Relaxed crystal structures

WO2F (I4/mcm), relaxed in PBE0:
{"group": "I4/mcm", "cell": {"a": 5.371, "c": 8.099}, "sites": [["W", "4d", 0, 0.5, 0], ["O", "8h", 0.2413, 0.7413, 0], ["F", "4b", 0, 0.5, 0.25]]}
